Relaxed structures from a DFT study of AlMe2Cl adsorbed on graphite(0001)

They can include metastable forms and reference structures, such as a clean host or a free molecule. Learned potentials proposed many of the starting structures, and made any amorphous part.

A slab (AlC152ClH6), relaxed in r2SCAN+rVV10 with the first 100 atoms held:
160
Lattice="12.2736 0 0 -6.1368 10.6293 0 0 0 28" pbc="T T F"
C 0 0 5
C 2.455 0 5
C 4.909 0 5
C 7.364 0 5
C 9.819 0 5
C 0 1.417 5
C 2.455 1.417 5
C 4.909 1.417 5
C 7.364 1.417 5
C 9.819 1.417 5
C -1.227 2.126 5
C 1.227 2.126 5
C 3.682 2.126 5
C 6.137 2.126 5
C 8.591 2.126 5
C -1.227 3.543 5
C 1.227 3.543 5
C 3.682 3.543 5
C 6.137 3.543 5
C 8.591 3.543 5
C -2.455 4.252 5
C 0 4.252 5
C 2.455 4.252 5
C 4.909 4.252 5
C 7.364 4.252 5
C -2.455 5.669 5
C 0 5.669 5
C 2.455 5.669 5
C 4.909 5.669 5
C 7.364 5.669 5
C -3.682 6.378 5
C -1.227 6.378 5
C 1.227 6.378 5
C 3.682 6.378 5
C 6.137 6.378 5
C -3.682 7.795 5
C -1.227 7.795 5
C 1.227 7.795 5
C 3.682 7.795 5
C 6.137 7.795 5
C -4.909 8.503 5
C -2.455 8.503 5
C 0 8.503 5
C 2.455 8.503 5
C 4.909 8.503 5
C -4.909 9.921 5
C -2.455 9.921 5
C 0 9.921 5
C 2.455 9.921 5
C 4.909 9.921 5
C 0 0 8.342
C 2.455 0 8.342
C 4.909 0 8.342
C 7.364 0 8.342
C 9.819 0 8.342
C 1.227 0.709 8.342
C 3.682 0.709 8.342
C 6.137 0.709 8.342
C 8.591 0.709 8.342
C 11.046 0.709 8.342
C -1.227 2.126 8.342
C 1.227 2.126 8.342
C 3.682 2.126 8.342
C 6.137 2.126 8.342
C 8.591 2.126 8.342
C 0 2.834 8.342
C 2.455 2.834 8.342
C 4.909 2.834 8.342
C 7.364 2.834 8.342
C 9.819 2.834 8.342
C -2.455 4.252 8.342
C 0 4.252 8.342
C 2.455 4.252 8.342
C 4.909 4.252 8.342
C 7.364 4.252 8.342
C -1.227 4.96 8.342
C 1.227 4.96 8.342
C 3.682 4.96 8.342
C 6.137 4.96 8.342
C 8.591 4.96 8.342
C -3.682 6.378 8.342
C -1.227 6.378 8.342
C 1.227 6.378 8.342
C 3.682 6.378 8.342
C 6.137 6.378 8.342
C -2.455 7.086 8.342
C 0 7.086 8.342
C 2.455 7.086 8.342
C 4.909 7.086 8.342
C 7.364 7.086 8.342
C -4.909 8.503 8.342
C -2.455 8.503 8.342
C 0 8.503 8.342
C 2.455 8.503 8.342
C 4.909 8.503 8.342
C -3.682 9.212 8.342
C -1.227 9.212 8.342
C 1.227 9.212 8.342
C 3.682 9.212 8.342
C 6.137 9.212 8.342
C 0.062 0.003 11.704
C 2.516 0.002 11.704
C 4.971 0.002 11.709
C 7.426 0.003 11.713
C 9.881 0.003 11.712
C 0.061 1.419 11.695
C 2.516 1.42 11.694
C 4.972 1.42 11.704
C 7.426 1.42 11.712
C 9.881 1.42 11.711
C -1.165 2.129 11.704
C 1.288 2.127 11.692
C 3.744 2.128 11.694
C 6.199 2.129 11.707
C 8.653 2.129 11.713
C -1.166 3.546 11.707
C 1.288 3.546 11.705
C 3.746 3.546 11.691
C 6.199 3.546 11.703
C 8.653 3.546 11.712
C -2.393 4.255 11.711
C 0.06 4.256 11.702
C 2.518 4.256 11.704
C 4.972 4.255 11.694
C 7.426 4.255 11.71
C -2.393 5.672 11.712
C 0.061 5.672 11.697
C 2.516 5.674 11.702
C 4.971 5.672 11.703
C 7.426 5.672 11.712
C -3.62 6.38 11.714
C -1.165 6.38 11.706
C 1.289 6.381 11.697
C 3.744 6.381 11.706
C 6.199 6.38 11.71
C -3.62 7.798 11.713
C -1.165 7.797 11.71
C 1.289 7.797 11.706
C 3.744 7.798 11.711
C 6.198 7.798 11.713
C -4.848 8.506 11.713
C -2.393 8.506 11.712
C 0.062 8.506 11.71
C 2.516 8.506 11.711
C 4.971 8.506 11.712
C -4.848 9.923 11.708
C -2.393 9.923 11.709
C 0.062 9.923 11.712
C 2.516 9.923 11.714
C 4.971 9.923 11.71
H -0.02 2.189 14.538
H 4.321 4.752 14.524
H 1.467 1.227 14.578
H 4.446 2.986 14.581
Al 2.002 3.723 14.894
C 0.958 2.092 15.013
C 3.935 3.852 15.008
Cl 0.926 5.544 15.049
H 0.775 1.859 16.068
H 4.229 3.91 16.062

A slab (AlC152ClH6), relaxed in r2SCAN+rVV10 with the first 100 atoms held:
160
Lattice="12.2736 0 0 -6.1368 10.6293 0 0 0 28" pbc="T T F"
C 0 0 5
C 2.455 0 5
C 4.909 0 5
C 7.364 0 5
C 9.819 0 5
C 0 1.417 5
C 2.455 1.417 5
C 4.909 1.417 5
C 7.364 1.417 5
C 9.819 1.417 5
C -1.227 2.126 5
C 1.227 2.126 5
C 3.682 2.126 5
C 6.137 2.126 5
C 8.591 2.126 5
C -1.227 3.543 5
C 1.227 3.543 5
C 3.682 3.543 5
C 6.137 3.543 5
C 8.591 3.543 5
C -2.455 4.252 5
C 0 4.252 5
C 2.455 4.252 5
C 4.909 4.252 5
C 7.364 4.252 5
C -2.455 5.669 5
C 0 5.669 5
C 2.455 5.669 5
C 4.909 5.669 5
C 7.364 5.669 5
C -3.682 6.378 5
C -1.227 6.378 5
C 1.227 6.378 5
C 3.682 6.378 5
C 6.137 6.378 5
C -3.682 7.795 5
C -1.227 7.795 5
C 1.227 7.795 5
C 3.682 7.795 5
C 6.137 7.795 5
C -4.909 8.503 5
C -2.455 8.503 5
C 0 8.503 5
C 2.455 8.503 5
C 4.909 8.503 5
C -4.909 9.921 5
C -2.455 9.921 5
C 0 9.921 5
C 2.455 9.921 5
C 4.909 9.921 5
C 0 0 8.342
C 2.455 0 8.342
C 4.909 0 8.342
C 7.364 0 8.342
C 9.819 0 8.342
C 1.227 0.709 8.342
C 3.682 0.709 8.342
C 6.137 0.709 8.342
C 8.591 0.709 8.342
C 11.046 0.709 8.342
C -1.227 2.126 8.342
C 1.227 2.126 8.342
C 3.682 2.126 8.342
C 6.137 2.126 8.342
C 8.591 2.126 8.342
C 0 2.834 8.342
C 2.455 2.834 8.342
C 4.909 2.834 8.342
C 7.364 2.834 8.342
C 9.819 2.834 8.342
C -2.455 4.252 8.342
C 0 4.252 8.342
C 2.455 4.252 8.342
C 4.909 4.252 8.342
C 7.364 4.252 8.342
C -1.227 4.96 8.342
C 1.227 4.96 8.342
C 3.682 4.96 8.342
C 6.137 4.96 8.342
C 8.591 4.96 8.342
C -3.682 6.378 8.342
C -1.227 6.378 8.342
C 1.227 6.378 8.342
C 3.682 6.378 8.342
C 6.137 6.378 8.342
C -2.455 7.086 8.342
C 0 7.086 8.342
C 2.455 7.086 8.342
C 4.909 7.086 8.342
C 7.364 7.086 8.342
C -4.909 8.503 8.342
C -2.455 8.503 8.342
C 0 8.503 8.342
C 2.455 8.503 8.342
C 4.909 8.503 8.342
C -3.682 9.212 8.342
C -1.227 9.212 8.342
C 1.227 9.212 8.342
C 3.682 9.212 8.342
C 6.137 9.212 8.342
C 0.022 0.019 11.712
C 2.476 0.019 11.713
C 4.93 0.019 11.704
C 7.387 0.019 11.717
C 9.842 0.019 11.699
C 0.021 1.436 11.712
C 2.477 1.436 11.712
C 4.931 1.437 11.696
C 7.387 1.439 11.707
C 9.841 1.436 11.701
C -1.206 2.144 11.709
C 1.249 2.144 11.714
C 3.704 2.145 11.705
C 6.158 2.146 11.696
C 8.615 2.145 11.705
C -1.206 3.561 11.713
C 1.249 3.562 11.714
C 3.704 3.562 11.709
C 6.159 3.562 11.703
C 8.614 3.562 11.71
C -2.433 4.27 11.713
C 0.022 4.27 11.714
C 2.476 4.27 11.713
C 4.931 4.271 11.708
C 7.386 4.27 11.711
C -2.433 5.687 11.715
C 0.022 5.687 11.711
C 2.477 5.688 11.711
C 4.931 5.688 11.713
C 7.386 5.688 11.716
C -3.66 6.396 11.716
C -1.206 6.396 11.711
C 1.249 6.396 11.707
C 3.704 6.396 11.711
C 6.159 6.396 11.715
C -3.66 7.813 11.717
C -1.206 7.813 11.706
C 1.249 7.813 11.699
C 3.704 7.813 11.709
C 6.159 7.814 11.716
C -4.888 8.522 11.717
C -2.433 8.522 11.713
C 0.022 8.521 11.699
C 2.477 8.522 11.703
C 4.931 8.523 11.711
C -4.888 9.939 11.715
C -2.434 9.939 11.711
C 0.02 9.938 11.709
C 2.48 9.938 11.705
C 4.931 9.94 11.706
H 1.415 8.18 14.522
H 4.897 1.237 14.567
H 6.203 2.434 14.583
H -0.317 8.527 14.646
Al 7.176 0.071 14.869
Cl 9.209 0.658 15.034
C 5.861 1.491 15.014
C 0.671 8.802 15.023
H 5.678 1.678 16.079
H 0.697 8.528 16.084

A slab (AlC152ClH6), relaxed in r2SCAN+rVV10 with the first 100 atoms held:
160
Lattice="12.2736 0 0 -6.1368 10.6293 0 0 0 28" pbc="T T F"
C 0 0 5
C 2.455 0 5
C 4.909 0 5
C 7.364 0 5
C 9.819 0 5
C 0 1.417 5
C 2.455 1.417 5
C 4.909 1.417 5
C 7.364 1.417 5
C 9.819 1.417 5
C -1.227 2.126 5
C 1.227 2.126 5
C 3.682 2.126 5
C 6.137 2.126 5
C 8.591 2.126 5
C -1.227 3.543 5
C 1.227 3.543 5
C 3.682 3.543 5
C 6.137 3.543 5
C 8.591 3.543 5
C -2.455 4.252 5
C 0 4.252 5
C 2.455 4.252 5
C 4.909 4.252 5
C 7.364 4.252 5
C -2.455 5.669 5
C 0 5.669 5
C 2.455 5.669 5
C 4.909 5.669 5
C 7.364 5.669 5
C -3.682 6.378 5
C -1.227 6.378 5
C 1.227 6.378 5
C 3.682 6.378 5
C 6.137 6.378 5
C -3.682 7.795 5
C -1.227 7.795 5
C 1.227 7.795 5
C 3.682 7.795 5
C 6.137 7.795 5
C -4.909 8.503 5
C -2.455 8.503 5
C 0 8.503 5
C 2.455 8.503 5
C 4.909 8.503 5
C -4.909 9.921 5
C -2.455 9.921 5
C 0 9.921 5
C 2.455 9.921 5
C 4.909 9.921 5
C 0 0 8.342
C 2.455 0 8.342
C 4.909 0 8.342
C 7.364 0 8.342
C 9.819 0 8.342
C 1.227 0.709 8.342
C 3.682 0.709 8.342
C 6.137 0.709 8.342
C 8.591 0.709 8.342
C 11.046 0.709 8.342
C -1.227 2.126 8.342
C 1.227 2.126 8.342
C 3.682 2.126 8.342
C 6.137 2.126 8.342
C 8.591 2.126 8.342
C 0 2.834 8.342
C 2.455 2.834 8.342
C 4.909 2.834 8.342
C 7.364 2.834 8.342
C 9.819 2.834 8.342
C -2.455 4.252 8.342
C 0 4.252 8.342
C 2.455 4.252 8.342
C 4.909 4.252 8.342
C 7.364 4.252 8.342
C -1.227 4.96 8.342
C 1.227 4.96 8.342
C 3.682 4.96 8.342
C 6.137 4.96 8.342
C 8.591 4.96 8.342
C -3.682 6.378 8.342
C -1.227 6.378 8.342
C 1.227 6.378 8.342
C 3.682 6.378 8.342
C 6.137 6.378 8.342
C -2.455 7.086 8.342
C 0 7.086 8.342
C 2.455 7.086 8.342
C 4.909 7.086 8.342
C 7.364 7.086 8.342
C -4.909 8.503 8.342
C -2.455 8.503 8.342
C 0 8.503 8.342
C 2.455 8.503 8.342
C 4.909 8.503 8.342
C -3.682 9.212 8.342
C -1.227 9.212 8.342
C 1.227 9.212 8.342
C 3.682 9.212 8.342
C 6.137 9.212 8.342
C 0.028 1.335 11.708
C 2.483 1.335 11.714
C 4.938 1.335 11.706
C 7.392 1.333 11.691
C 9.847 1.334 11.702
C 1.256 2.043 11.711
C 3.711 2.043 11.712
C 6.165 2.042 11.697
C 8.619 2.04 11.697
C 11.075 2.043 11.7
C -1.198 3.46 11.695
C 1.256 3.46 11.71
C 3.71 3.46 11.712
C 6.164 3.459 11.703
C 8.62 3.459 11.708
C 0.029 4.169 11.704
C 2.483 4.169 11.713
C 4.937 4.169 11.709
C 7.39 4.17 11.702
C 9.85 4.17 11.699
C -2.426 5.587 11.701
C 0.029 5.586 11.71
C 2.483 5.586 11.715
C 4.938 5.586 11.708
C 7.392 5.588 11.693
C -1.198 6.295 11.709
C 1.256 6.295 11.715
C 3.711 6.295 11.714
C 6.165 6.295 11.7
C 8.619 6.295 11.697
C -3.654 7.712 11.706
C -1.199 7.713 11.712
C 1.256 7.712 11.715
C 3.71 7.712 11.714
C 6.165 7.712 11.707
C -2.426 8.421 11.711
C 0.029 8.421 11.713
C 2.483 8.421 11.714
C 4.938 8.421 11.712
C 7.392 8.421 11.709
C -4.881 9.838 11.713
C -2.426 9.838 11.713
C 0.029 9.838 11.708
C 2.483 9.838 11.709
C 4.938 9.838 11.712
C -3.654 10.547 11.713
C -1.199 10.547 11.709
C 1.256 10.547 11.701
C 3.71 10.546 11.708
C 6.165 10.546 11.712
H -1.469 2.754 14.538
H 6.387 5.202 14.532
H -1.403 4.523 14.585
H 7.85 6.203 14.57
Al 8.449 3.719 14.882
Cl 7.409 1.877 15.048
C -1.889 3.643 15.014
C 7.365 5.324 15.002
H -1.604 3.6 16.071
H 7.182 5.547 16.06

A slab (C150), relaxed in r2SCAN+rVV10 with the first 100 atoms held:
150
Lattice="12.2736 0 0 -6.1368 10.6293 0 0 0 24" pbc="T T F"
C 0 0 5
C 2.455 0 5
C 4.909 0 5
C 7.364 0 5
C 9.819 0 5
C 0 1.417 5
C 2.455 1.417 5
C 4.909 1.417 5
C 7.364 1.417 5
C 9.819 1.417 5
C -1.227 2.126 5
C 1.227 2.126 5
C 3.682 2.126 5
C 6.137 2.126 5
C 8.591 2.126 5
C -1.227 3.543 5
C 1.227 3.543 5
C 3.682 3.543 5
C 6.137 3.543 5
C 8.591 3.543 5
C -2.455 4.252 5
C 0 4.252 5
C 2.455 4.252 5
C 4.909 4.252 5
C 7.364 4.252 5
C -2.455 5.669 5
C 0 5.669 5
C 2.455 5.669 5
C 4.909 5.669 5
C 7.364 5.669 5
C -3.682 6.378 5
C -1.227 6.378 5
C 1.227 6.378 5
C 3.682 6.378 5
C 6.137 6.378 5
C -3.682 7.795 5
C -1.227 7.795 5
C 1.227 7.795 5
C 3.682 7.795 5
C 6.137 7.795 5
C -4.909 8.503 5
C -2.455 8.503 5
C 0 8.503 5
C 2.455 8.503 5
C 4.909 8.503 5
C -4.909 9.921 5
C -2.455 9.921 5
C 0 9.921 5
C 2.455 9.921 5
C 4.909 9.921 5
C 0 0 8.342
C 2.455 0 8.342
C 4.909 0 8.342
C 7.364 0 8.342
C 9.819 0 8.342
C 1.227 0.709 8.342
C 3.682 0.709 8.342
C 6.137 0.709 8.342
C 8.591 0.709 8.342
C 11.046 0.709 8.342
C -1.227 2.126 8.342
C 1.227 2.126 8.342
C 3.682 2.126 8.342
C 6.137 2.126 8.342
C 8.591 2.126 8.342
C 0 2.834 8.342
C 2.455 2.834 8.342
C 4.909 2.834 8.342
C 7.364 2.834 8.342
C 9.819 2.834 8.342
C -2.455 4.252 8.342
C 0 4.252 8.342
C 2.455 4.252 8.342
C 4.909 4.252 8.342
C 7.364 4.252 8.342
C -1.227 4.96 8.342
C 1.227 4.96 8.342
C 3.682 4.96 8.342
C 6.137 4.96 8.342
C 8.591 4.96 8.342
C -3.682 6.378 8.342
C -1.227 6.378 8.342
C 1.227 6.378 8.342
C 3.682 6.378 8.342
C 6.137 6.378 8.342
C -2.455 7.086 8.342
C 0 7.086 8.342
C 2.455 7.086 8.342
C 4.909 7.086 8.342
C 7.364 7.086 8.342
C -4.909 8.503 8.342
C -2.455 8.503 8.342
C 0 8.503 8.342
C 2.455 8.503 8.342
C 4.909 8.503 8.342
C -3.682 9.212 8.342
C -1.227 9.212 8.342
C 1.227 9.212 8.342
C 3.682 9.212 8.342
C 6.137 9.212 8.342
C 0.106 1.356 11.71
C 2.56 1.356 11.71
C 5.015 1.356 11.71
C 7.47 1.355 11.71
C 9.924 1.356 11.71
C -1.122 2.064 11.71
C 1.333 2.064 11.71
C 3.788 2.064 11.709
C 6.242 2.064 11.709
C 8.697 2.064 11.709
C -1.122 3.481 11.71
C 1.333 3.481 11.71
C 3.788 3.481 11.71
C 6.242 3.481 11.71
C 8.697 3.481 11.71
C -2.349 4.19 11.71
C 0.106 4.19 11.71
C 2.56 4.19 11.71
C 5.015 4.19 11.71
C 7.47 4.19 11.71
C -2.349 5.607 11.71
C 0.106 5.607 11.71
C 2.56 5.607 11.71
C 5.015 5.607 11.71
C 7.47 5.607 11.71
C -3.577 6.316 11.71
C -1.122 6.316 11.71
C 1.333 6.316 11.709
C 3.788 6.316 11.71
C 6.242 6.316 11.71
C -3.576 7.733 11.71
C -1.122 7.733 11.71
C 1.333 7.733 11.71
C 3.788 7.733 11.71
C 6.242 7.733 11.71
C -4.804 8.442 11.71
C -2.349 8.442 11.71
C 0.106 8.442 11.709
C 2.56 8.442 11.709
C 5.015 8.442 11.71
C -4.804 9.859 11.71
C -2.349 9.859 11.71
C 0.106 9.859 11.71
C 2.56 9.859 11.71
C 5.015 9.859 11.71
C -6.031 10.568 11.71
C -3.577 10.568 11.71
C -1.122 10.568 11.709
C 1.333 10.568 11.709
C 3.788 10.568 11.71
